Relaxed structures from a DFT study of the Σ59 (553)[1-10] symmetric tilt grain boundary in bcc W

They can include metastable forms and reference structures, such as a clean host or a free molecule. Learned potentials proposed many of the starting structures, and made any amorphous part.

One form of the boundary (W132), relaxed in r2SCAN:
132
Lattice="4.4816 0 0 -2.2408 17.212 0 0 0 27.8269" pbc="T T T"
W 3.363 7.617 0.256
W -1.118 12.925 0.543
W 1.122 0.944 0.647
W 1.122 6.165 0.828
W 1.122 11.46 1.149
W 1.122 16.699 1.3
W 3.363 4.708 1.421
W -1.118 9.992 1.748
W -1.118 15.243 1.966
W 1.122 3.255 2.071
W 1.122 8.519 2.317
W 1.123 13.789 2.604
W 3.363 1.802 2.705
W 3.363 7.054 2.895
W -1.118 12.342 3.225
W 1.122 0.346 3.367
W 1.122 5.583 3.494
W 1.122 10.879 3.815
W 1.122 16.102 4.013
W 3.363 4.12 4.104
W -1.118 9.423 4.362
W -1.118 14.657 4.691
W 1.122 2.669 4.78
W 1.122 7.941 4.966
W 1.122 13.201 5.312
W 3.363 1.218 5.397
W 3.363 6.473 5.5
W -1.118 11.763 5.957
W -1.118 16.977 6.1
W 1.122 5.007 6.183
W 1.122 10.313 6.479
W 3.363 3.54 6.728
W 1.122 15.513 6.691
W -1.119 8.872 6.882
W -1.119 14.025 7.52
W 1.122 2.071 7.586
W 1.121 7.322 7.643
W 1.122 12.56 7.93
W 3.363 0.623 7.958
W 3.363 5.855 7.987
W 3.36 3.147 9.266
W 3.36 8.305 9.256
W 1.119 9.824 9.291
W 1.119 15.118 9.271
W 1.119 4.57 9.543
W -1.122 16.551 9.609
W -1.122 11.338 9.78
W 3.359 0.794 10.542
W 3.359 6.001 10.517
W 1.118 12.753 10.579
W 1.119 7.497 10.97
W 1.118 2.26 11.086
W -1.122 14.245 11.158
W -1.122 9.031 11.619
W 3.359 3.705 11.804
W 1.119 15.685 11.853
W 1.119 10.476 12.039
W 1.118 5.163 12.39
W -1.122 17.145 12.482
W -1.122 11.934 12.629
W 3.359 6.633 13.053
W 3.359 1.371 13.178
W 1.118 13.36 13.266
W 1.118 8.108 13.593
W 1.118 2.831 13.812
W -1.122 14.824 13.907
W -1.122 9.595 14.169
W 3.359 4.287 14.456
W 1.118 16.268 14.56
W 1.118 11.047 14.742
W 1.118 5.752 15.063
W 1.118 0.513 15.214
W -1.122 12.504 15.335
W 3.359 7.22 15.661
W 3.359 1.969 15.879
W 1.118 13.957 15.984
W 1.118 8.693 16.23
W 1.118 3.423 16.517
W -1.122 15.41 16.619
W -1.122 10.158 16.809
W 3.359 4.87 17.138
W 1.118 16.866 17.28
W 1.118 11.629 17.407
W 1.118 6.333 17.729
W 1.118 1.11 17.926
W -1.122 13.092 18.018
W 3.359 7.789 18.276
W 3.359 2.555 18.605
W 1.118 14.543 18.693
W 1.119 9.271 18.879
W 1.118 4.011 19.225
W -1.122 15.994 19.31
W -1.122 10.739 19.413
W 3.359 5.449 19.871
W 3.359 0.235 20.014
W 1.119 12.205 20.097
W 1.119 6.899 20.392
W 1.118 1.699 20.605
W -1.122 13.672 20.642
W 3.359 8.34 20.796
W 3.36 3.187 21.434
W 1.119 15.141 21.5
W 1.119 9.89 21.557
W 1.119 4.652 21.843
W -1.122 11.357 21.9
W -1.122 16.589 21.871
W 1.122 2.094 23.184
W 1.122 7.388 23.205
W -1.12 8.907 23.17
W -1.119 14.065 23.179
W 3.363 0.661 23.523
W 1.122 12.642 23.457
W 3.363 5.874 23.694
W -1.118 11.211 24.43
W 1.122 4.459 24.493
W -1.118 16.418 24.456
W 1.122 9.715 24.884
W 1.122 14.952 24.999
W 3.363 2.967 25.071
W 3.363 8.181 25.532
W -1.118 13.507 25.717
W 1.122 1.527 25.767
W 1.122 6.736 25.953
W 1.123 12.049 26.303
W 3.363 0.067 26.395
W 3.363 5.278 26.542
W -1.118 10.579 26.967
W -1.118 15.841 27.092
W 1.122 3.852 27.179
W 1.122 9.104 27.506
W 1.122 14.381 27.725
W 3.363 2.388 27.82

One form of the boundary (W136), relaxed in r2SCAN:
136
Lattice="4.4816 0 0 -2.2408 17.212 0 0 0 28.6445" pbc="T T T"
W 1.12 12.503 0.036
W 3.361 0.515 0.336
W 3.361 5.747 0.55
W -1.12 11.029 0.666
W -1.12 16.281 0.923
W 1.12 4.284 1.188
W 1.12 9.558 1.292
W 1.12 14.843 1.505
W 3.361 2.836 1.82
W 3.361 8.086 1.952
W -1.12 13.371 2.101
W 1.12 1.377 2.431
W 1.12 6.616 2.57
W 1.12 11.903 2.66
W 1.12 17.168 3.058
W 3.361 5.167 3.264
W -1.12 10.429 3.345
W -1.12 15.719 3.647
W 1.12 3.703 3.876
W 1.12 8.966 3.932
W 1.12 14.285 4.082
W 3.361 2.254 4.55
W 3.361 7.508 4.648
W -1.12 12.766 4.743
W 1.12 0.77 5.126
W 1.12 6.038 5.187
W 1.12 11.269 5.2
W 1.12 16.584 5.917
W 3.361 4.569 6.122
W -1.12 9.836 6.189
W 1.12 3.13 6.448
W -1.12 15.079 6.424
W 1.12 8.405 6.453
W 1.12 13.575 6.459
W 1.12 11.133 7.729
W 1.12 0.585 7.792
W 1.12 5.871 7.754
W 3.361 7.327 8.121
W -1.12 12.606 8.083
W 3.361 2.047 8.219
W 1.12 14.138 8.845
W 1.12 3.541 9.02
W 1.12 8.812 8.97
W -1.12 15.567 9.268
W -1.12 10.284 9.524
W 3.361 5 9.604
W 1.12 17.008 9.79
W 1.12 11.753 10.218
W 1.12 6.469 10.295
W 1.12 1.227 10.428
W -1.12 13.211 10.775
W 3.361 7.928 10.896
W 3.361 2.676 11.026
W 1.12 14.686 11.391
W 1.12 9.393 11.587
W 1.12 4.124 11.691
W -1.12 16.128 11.95
W -1.12 10.865 12.201
W 3.361 5.587 12.309
W 3.361 0.366 12.545
W 1.12 12.34 12.838
W 1.12 7.057 12.951
W 1.12 1.801 13.134
W -1.12 13.798 13.448
W 3.361 8.522 13.59
W 3.361 3.252 13.748
W 1.12 15.257 14.048
W 1.12 9.996 14.236
W 1.12 4.709 14.358
W -1.12 16.697 14.659
W -1.12 11.465 14.872
W 3.361 6.183 14.988
W 3.361 0.931 15.246
W 1.12 12.928 15.511
W 1.12 7.654 15.614
W 1.12 2.369 15.827
W -1.12 14.376 16.142
W -1.12 9.126 16.274
W 3.361 3.841 16.423
W 1.12 15.835 16.753
W 1.12 10.596 16.892
W 1.12 5.309 16.982
W 1.12 0.044 17.38
W -1.12 12.045 17.586
W 3.361 6.783 17.667
W 3.361 1.493 17.969
W 1.12 13.509 18.198
W 1.12 8.246 18.255
W 1.12 2.927 18.404
W -1.12 14.958 18.872
W -1.12 9.704 18.971
W 3.361 4.446 19.065
W 1.12 16.442 19.449
W 1.12 5.943 19.522
W 1.12 11.174 19.509
W 1.12 0.628 20.24
W -1.12 12.643 20.445
W 3.361 7.376 20.512
W 3.361 2.133 20.746
W 1.12 3.637 20.781
W 1.12 8.807 20.775
W 1.12 14.082 20.77
W 1.12 6.079 22.051
W 1.12 11.341 22.077
W 1.12 16.627 22.115
W 3.361 4.606 22.405
W -1.12 9.885 22.443
W -1.12 15.165 22.541
W 1.12 3.074 23.168
W 1.12 8.4 23.293
W 1.12 13.671 23.343
W 3.361 1.645 23.591
W 3.361 6.928 23.846
W -1.12 12.212 23.926
W 1.12 0.204 24.112
W 1.12 5.459 24.541
W 1.12 10.743 24.617
W 1.12 15.985 24.75
W 3.361 4.001 25.097
W -1.12 9.284 25.218
W -1.12 14.536 25.348
W 1.12 2.526 25.713
W 1.12 7.819 25.909
W 1.12 13.088 26.013
W 3.361 1.084 26.272
W 3.361 6.347 26.523
W -1.12 11.625 26.631
W -1.12 16.846 26.867
W 1.12 4.872 27.16
W 1.12 10.155 27.274
W 1.12 15.411 27.456
W 3.361 3.414 27.771
W -1.12 8.69 27.912
W -1.12 13.96 28.071
W 1.12 1.955 28.37
W 1.12 7.216 28.558

One form of the boundary (W138), relaxed in r2SCAN:
138
Lattice="4.4816 0 0 -2.2408 17.212 0 0 0 29.0646" pbc="T T T"
W -1.12 12.284 0.013
W 1.12 0.359 0.301
W 1.12 5.593 0.568
W 1.12 10.825 0.659
W 1.12 16.098 0.877
W 3.361 4.131 1.204
W -1.12 9.364 1.292
W -1.12 14.623 1.423
W 1.12 2.7 1.843
W 1.12 7.916 1.977
W 1.12 13.155 2.078
W 3.361 1.241 2.432
W 3.361 6.461 2.612
W -1.12 11.695 2.668
W -1.12 17.007 2.869
W 1.12 5.014 3.298
W 1.12 10.252 3.367
W 1.12 15.481 3.505
W 3.361 3.543 3.927
W -1.12 8.802 3.947
W -1.12 13.999 3.991
W 1.12 2.1 4.626
W 1.12 7.374 4.774
W 1.12 12.56 4.855
W 3.361 0.584 5.171
W 3.361 5.888 5.23
W -1.12 11.122 5.21
W -1.12 16.264 5.24
W 1.12 4.478 6.149
W 3.361 8.414 6.497
W -1.12 13.666 6.507
W 3.361 3.097 6.596
W 1.12 15.126 6.742
W 1.12 9.859 6.818
W -1.12 16.652 7.643
W 3.361 6.063 7.826
W -1.12 11.31 7.763
W 3.361 0.846 8.038
W 1.12 7.506 8.338
W 1.12 12.789 8.281
W 1.12 2.349 8.439
W -1.12 14.263 8.979
W -1.12 8.99 9.057
W 3.361 3.763 9.176
W 1.12 15.715 9.527
W 1.12 10.436 9.666
W 1.12 5.205 9.775
W -1.12 17.187 10.146
W 3.361 6.655 10.449
W -1.12 11.899 10.366
W 3.361 1.437 10.665
W 1.12 13.357 10.968
W 1.12 8.114 11.071
W 1.12 2.889 11.249
W -1.12 14.829 11.601
W -1.12 9.574 11.74
W 3.361 4.332 11.866
W 1.12 16.285 12.182
W 1.12 11.03 12.385
W 1.12 5.793 12.495
W 1.12 0.546 12.761
W -1.12 12.489 13.038
W 3.361 7.252 13.134
W 3.361 1.999 13.336
W 1.12 13.945 13.656
W 1.12 8.71 13.791
W 1.12 3.469 13.932
W -1.12 15.397 14.261
W -1.12 10.17 14.439
W 3.361 4.928 14.546
W 1.12 16.853 14.833
W 1.12 11.619 15.1
W 1.12 6.387 15.191
W 1.12 1.114 15.409
W -1.12 13.081 15.737
W 3.361 7.848 15.824
W 3.361 2.589 15.955
W 1.12 14.512 16.375
W 1.12 9.296 16.51
W 1.12 4.057 16.61
W -1.12 15.971 16.964
W -1.12 10.751 17.145
W 3.361 5.517 17.2
W 3.361 0.205 17.402
W 1.12 12.198 17.83
W 1.12 6.96 17.9
W 1.12 1.731 18.037
W 3.361 3.213 18.523
W 3.361 8.41 18.48
W -1.12 13.669 18.459
W 1.12 15.112 19.158
W 1.12 9.838 19.306
W 1.12 4.652 19.387
W 3.361 6.09 19.742
W -1.12 16.628 19.703
W 3.361 0.948 19.773
W -1.12 11.324 19.762
W 1.12 12.734 20.681
W 3.361 3.546 21.039
W -1.12 8.798 21.029
W -1.12 14.115 21.128
W 1.12 2.086 21.274
W 1.12 7.353 21.351
W 3.361 0.56 22.176
W 3.361 5.902 22.295
W -1.12 11.149 22.358
W -1.12 16.366 22.57
W 1.12 4.423 22.813
W 1.12 9.706 22.871
W 1.12 14.863 22.971
W 3.361 2.949 23.511
W 3.361 8.222 23.59
W -1.12 13.449 23.708
W 1.12 1.497 24.059
W 1.12 6.776 24.198
W 1.12 12.007 24.308
W 3.361 0.025 24.679
W 3.361 5.313 24.898
W -1.12 10.557 24.981
W -1.12 15.775 25.198
W 1.12 3.855 25.5
W 1.12 9.098 25.603
W 1.12 14.323 25.782
W 3.361 2.383 26.133
W 3.361 7.638 26.272
W -1.12 12.88 26.398
W 1.12 0.927 26.714
W 1.12 6.182 26.917
W 1.12 11.419 27.028
W 1.12 16.666 27.293
W 3.361 4.723 27.57
W -1.12 9.96 27.666
W -1.12 15.213 27.869
W 1.12 3.267 28.188
W 1.12 8.502 28.323
W 1.12 13.743 28.464
W 3.361 1.815 28.793
W 3.361 7.042 28.971

One form of the boundary (W134), relaxed in r2SCAN:
134
Lattice="4.4816 0 0 -2.2408 17.212 0 0 0 28.2631" pbc="T T T"
W 1.12 10.202 0.14
W 1.12 15.464 0.317
W 3.361 3.434 0.509
W -1.12 8.726 0.75
W -1.12 14.007 0.935
W 1.12 1.99 1.126
W 1.12 7.24 1.36
W 1.12 12.56 1.568
W 3.361 0.552 1.763
W 3.361 5.766 1.972
W -1.12 11.079 2.167
W -1.12 16.316 2.4
W 1.12 4.307 2.593
W 1.12 9.613 2.77
W 1.12 14.884 3.025
W 3.361 2.854 3.223
W 3.361 8.121 3.399
W -1.12 13.435 3.649
W 1.12 1.404 3.847
W 1.12 6.648 3.985
W 1.12 11.977 4.187
W 1.12 17.175 4.509
W 3.361 5.178 4.672
W -1.12 10.495 4.82
W -1.12 15.739 5.113
W 1.12 3.732 5.263
W 1.12 9.033 5.367
W 1.12 14.361 5.892
W 3.361 2.246 5.974
W 3.361 7.546 6.056
W -1.12 12.836 6.277
W 1.12 0.807 6.489
W 1.12 6.068 6.578
W 1.12 11.441 6.7
W 3.361 4.599 7.491
W -1.12 9.896 7.569
W -1.12 15.075 7.714
W 1.12 3.15 7.83
W 1.12 8.431 7.829
W 1.12 16.425 8.236
W 1.12 0.613 9.104
W 1.12 5.838 9.116
W 1.12 11.001 9.095
W -1.12 12.54 9.154
W 3.361 7.28 9.445
W 3.361 2.098 9.543
W 1.12 14.053 9.722
W 1.12 8.732 10.337
W 1.12 3.514 10.385
W -1.12 15.481 10.423
W -1.12 10.226 10.819
W 3.361 4.966 10.955
W 1.12 16.951 11.056
W 1.12 11.758 11.462
W 1.12 6.419 11.641
W 1.12 1.18 11.732
W -1.12 13.195 11.913
W 3.361 7.888 12.222
W 3.361 2.63 12.366
W 1.12 14.652 12.518
W 1.12 9.366 12.887
W 1.12 4.074 13.029
W -1.12 16.071 13.157
W -1.12 10.85 13.443
W 3.361 5.542 13.643
W 3.361 0.312 13.796
W 1.12 12.328 14.042
W 1.12 7.01 14.272
W 1.12 1.748 14.449
W -1.12 13.778 14.64
W 3.361 8.486 14.882
W 3.361 3.205 15.067
W 1.12 15.222 15.258
W 1.12 9.972 15.491
W 1.12 4.652 15.7
W -1.12 16.66 15.894
W -1.12 11.446 16.103
W 3.361 6.133 16.299
W 3.361 0.896 16.531
W 1.12 12.905 16.725
W 1.12 7.599 16.902
W 1.12 2.328 17.157
W -1.12 14.358 17.354
W -1.12 9.091 17.531
W 3.361 3.777 17.781
W 1.12 15.808 17.979
W 1.12 10.564 18.117
W 1.12 5.235 18.318
W 1.12 0.037 18.641
W -1.12 12.034 18.804
W 3.361 6.717 18.951
W 3.361 1.473 19.245
W 1.12 13.48 19.395
W 1.12 8.179 19.499
W 1.12 2.851 20.023
W -1.12 14.966 20.105
W -1.12 9.666 20.187
W 3.361 4.376 20.409
W 1.12 16.405 20.621
W 1.12 11.144 20.709
W 1.12 5.771 20.831
W -1.12 12.613 21.622
W 3.361 7.316 21.701
W 3.361 2.137 21.846
W 1.12 8.781 21.96
W 1.12 14.062 21.961
W 1.12 0.787 22.368
W 1.12 6.211 23.226
W 1.12 11.374 23.248
W 1.12 16.599 23.236
W 3.361 4.672 23.286
W -1.12 9.932 23.576
W -1.12 15.114 23.674
W 1.12 3.159 23.853
W 1.12 8.48 24.469
W 1.12 13.698 24.517
W 3.361 1.731 24.554
W 3.361 6.986 24.95
W -1.12 12.246 25.086
W 1.12 0.261 25.188
W 1.12 5.454 25.594
W 1.12 10.793 25.773
W 1.12 16.032 25.864
W 3.361 4.017 26.045
W -1.12 9.324 26.353
W -1.12 14.582 26.498
W 1.12 2.56 26.65
W 1.12 7.846 27.019
W 1.12 13.138 27.16
W 3.361 1.141 27.288
W 3.361 6.362 27.575
W -1.12 11.67 27.775
W -1.12 16.9 27.928
W 1.12 4.884 28.174

The cleaved cell (W136), relaxed in r2SCAN:
136
Lattice="4.4816 0 0 -2.2408 17.212 0 0 0 41.6445" pbc="T T F"
W 1.121 11.259 7
W 1.121 5.989 7.193
W 1.121 0.719 7.419
W -1.12 12.638 7.544
W 3.362 7.377 7.687
W 3.362 2.115 7.893
W 1.121 14.103 8.113
W 1.121 8.862 8.229
W 1.121 3.581 8.426
W -1.12 15.512 8.651
W -1.12 10.252 8.751
W 3.362 4.988 8.924
W 1.121 16.959 9.131
W 1.121 11.754 9.453
W 1.121 6.491 9.629
W 1.121 1.215 9.86
W -1.12 13.181 10.079
W 3.362 7.931 10.23
W 3.362 2.665 10.435
W 1.121 14.648 10.698
W 1.121 9.406 10.866
W 1.121 4.141 11.052
W -1.12 16.093 11.296
W -1.12 10.86 11.497
W 3.362 5.598 11.665
W 3.362 0.341 11.923
W 1.121 12.325 12.161
W 1.121 7.07 12.314
W 1.121 1.79 12.542
W -1.12 13.777 12.788
W 3.362 8.533 12.928
W 3.362 3.252 13.133
W 1.121 15.237 13.391
W 1.121 9.998 13.558
W 1.121 4.719 13.722
W -1.12 16.68 14.022
W -1.12 11.452 14.204
W 3.362 6.184 14.344
W 3.362 0.911 14.617
W 1.121 12.909 14.839
W 1.121 7.652 14.954
W 1.121 2.354 15.193
W -1.12 14.352 15.478
W -1.12 9.119 15.603
W 3.362 3.834 15.78
W 1.121 15.814 16.099
W 1.121 10.582 16.225
W 1.121 5.304 16.334
W 1.121 0.021 16.738
W -1.12 12.028 16.917
W 3.362 6.781 17.014
W 3.362 1.477 17.326
W 1.121 13.49 17.535
W 1.121 8.241 17.597
W 1.121 2.916 17.758
W -1.12 14.935 18.221
W -1.12 9.694 18.318
W 3.362 4.441 18.425
W 1.121 16.419 18.8
W 1.121 5.938 18.875
W 1.121 11.162 18.855
W 1.121 0.613 19.594
W 3.362 7.369 19.845
W -1.12 12.62 19.771
W 3.362 2.119 20.102
W 1.121 3.626 20.131
W 1.121 8.796 20.127
W 1.121 14.061 20.12
W 1.121 6.077 21.401
W 1.121 11.334 21.426
W 1.121 16.609 21.459
W 3.362 4.607 21.752
W -1.12 9.877 21.8
W -1.12 15.144 21.891
W 1.121 3.072 22.516
W 1.121 8.401 22.648
W 1.121 13.656 22.698
W 3.362 1.634 22.923
W 3.362 6.929 23.195
W -1.12 12.195 23.281
W 1.121 0.189 23.447
W 1.121 5.46 23.89
W 1.121 10.734 23.982
W 1.121 15.966 24.095
W 3.362 3.997 24.441
W -1.12 9.278 24.585
W -1.12 14.516 24.705
W 1.121 2.516 25.05
W 1.121 7.818 25.27
W 1.121 13.067 25.378
W 3.362 1.068 25.606
W 3.362 6.349 25.878
W -1.12 11.611 26.007
W -1.12 16.825 26.196
W 1.121 4.874 26.503
W 1.121 10.149 26.655
W 1.121 15.383 26.805
W 3.362 3.413 27.096
W -1.12 8.694 27.28
W -1.12 13.935 27.424
W 1.121 1.955 27.685
W 1.121 7.234 27.919
W 1.121 12.487 28.066
W 3.362 0.507 28.286
W 3.362 5.766 28.533
W -1.12 11.028 28.696
W -1.12 16.257 28.873
W 1.121 4.298 29.136
W 1.121 9.569 29.316
W 1.121 14.809 29.48
W 3.362 2.839 29.769
W 3.362 8.102 29.977
W -1.12 13.348 30.139
W 1.121 1.373 30.378
W 1.121 6.645 30.602
W 1.121 11.899 30.766
W 1.121 17.135 30.969
W 3.362 5.17 31.228
W -1.12 10.428 31.405
W -1.12 15.669 31.572
W 1.121 3.715 31.814
W 1.121 8.991 32.013
W 1.121 14.241 32.192
W 3.362 2.242 32.532
W 3.362 7.493 32.724
W -1.12 12.744 32.887
W 1.121 0.794 33.019
W 1.121 6.086 33.231
W 1.121 11.354 33.407
W 1.121 16.589 33.544
W 3.362 4.617 33.772
W -1.12 9.878 33.955
W -1.12 15.123 34.107
W 1.121 3.221 34.251
W 1.121 8.496 34.454
W 1.121 13.743 34.645

The cleaved cell (W136), relaxed in r2SCAN:
136
Lattice="4.4816 0 0 -2.2408 17.212 0 0 0 41.6445" pbc="T T F"
W 1.121 11.3 6.604
W 1.121 6.007 6.812
W -1.12 12.674 7.146
W 3.362 7.385 7.297
W 1.121 14.117 7.731
W 1.121 8.886 7.818
W 1.121 3.61 8.121
W -1.12 10.277 8.335
W -1.12 15.529 8.306
W 3.362 5.014 8.595
W 1.121 16.97 8.886
W 1.121 11.773 9.059
W 1.121 6.51 9.22
W 1.121 1.191 9.426
W -1.12 13.197 9.684
W 3.362 7.947 9.826
W 3.362 2.625 9.896
W 1.121 14.667 10.312
W 1.121 9.415 10.453
W 1.121 4.133 10.615
W -1.12 16.096 10.909
W -1.12 10.863 11.094
W 3.362 5.596 11.242
W 3.362 0.345 11.499
W 1.121 12.324 11.759
W 1.121 7.077 11.908
W 1.121 1.791 12.074
W -1.12 13.78 12.387
W 3.362 8.538 12.517
W 3.362 3.249 12.678
W 1.121 15.243 12.996
W 1.121 10.006 13.151
W 1.121 4.712 13.298
W -1.12 16.688 13.609
W -1.12 11.455 13.796
W 3.362 6.176 13.927
W 3.362 0.926 14.185
W 1.121 12.913 14.437
W 1.121 7.655 14.542
W 1.121 2.366 14.764
W -1.12 14.358 15.07
W -1.12 9.119 15.192
W 3.362 3.839 15.357
W 1.121 15.821 15.688
W 1.121 10.585 15.816
W 1.121 5.308 15.908
W 1.121 0.029 16.319
W -1.12 12.03 16.511
W 3.362 6.785 16.592
W 3.362 1.48 16.901
W 1.121 13.495 17.128
W 1.121 8.241 17.184
W 1.121 2.917 17.33
W -1.12 14.942 17.81
W -1.12 9.695 17.908
W 3.362 4.44 17.985
W 1.121 11.162 18.45
W 1.121 16.428 18.384
W 1.121 5.934 18.457
W 1.121 0.614 19.179
W 3.362 7.365 19.423
W -1.12 12.626 19.356
W 3.362 2.125 19.681
W 1.121 3.624 19.706
W 1.121 8.795 19.714
W 1.121 14.067 19.71
W 1.121 6.091 20.984
W 1.121 11.344 21.018
W 1.121 16.616 21.044
W 3.362 4.621 21.323
W -1.12 9.889 21.381
W -1.12 15.148 21.481
W 1.121 3.079 22.088
W 1.121 8.414 22.239
W 1.121 13.664 22.289
W 3.362 1.642 22.502
W 3.362 6.942 22.782
W -1.12 12.202 22.869
W 1.121 0.198 23.03
W 1.121 5.472 23.466
W 1.121 10.745 23.572
W 1.121 15.974 23.681
W 3.362 4.009 24.009
W -1.12 9.289 24.176
W -1.12 14.523 24.294
W 1.121 2.529 24.622
W 1.121 7.832 24.859
W 1.121 13.076 24.971
W 3.362 1.077 25.182
W 3.362 6.36 25.458
W -1.12 11.621 25.602
W -1.12 16.832 25.778
W 1.121 4.884 26.078
W 1.121 10.16 26.246
W 1.121 15.388 26.396
W 3.362 3.422 26.671
W -1.12 8.706 26.874
W -1.12 13.941 27.018
W 1.121 1.957 27.257
W 1.121 7.246 27.509
W 1.121 12.496 27.665
W 3.362 0.502 27.856
W 3.362 5.782 28.119
W -1.12 11.036 28.293
W -1.12 16.261 28.459
W 1.121 4.315 28.715
W 1.121 9.574 28.913
W 1.121 14.815 29.085
W 3.362 2.849 29.306
W 3.362 8.108 29.571
W -1.12 13.356 29.738
W 1.121 1.383 29.908
W 1.121 6.651 30.192
W 1.121 11.907 30.374
W 1.121 17.138 30.54
W 3.362 5.178 30.798
W -1.12 10.436 31.001
W -1.12 15.675 31.176
W 1.121 3.729 31.384
W 1.121 8.986 31.61
W 1.121 14.238 31.795
W 3.362 2.261 31.993
W 3.362 7.479 32.32
W -1.12 12.728 32.526
W 1.121 0.821 32.595
W 1.121 6.065 32.835
W 1.121 11.35 33.02
W 1.121 16.583 33.311
W 3.362 4.595 33.396
W -1.12 9.875 33.549
W -1.12 15.141 33.758
W 1.121 3.172 33.932
W 1.121 8.497 34.049
W 1.121 13.744 34.237
W 3.362 1.713 34.53
W 1.121 0.31 35.041
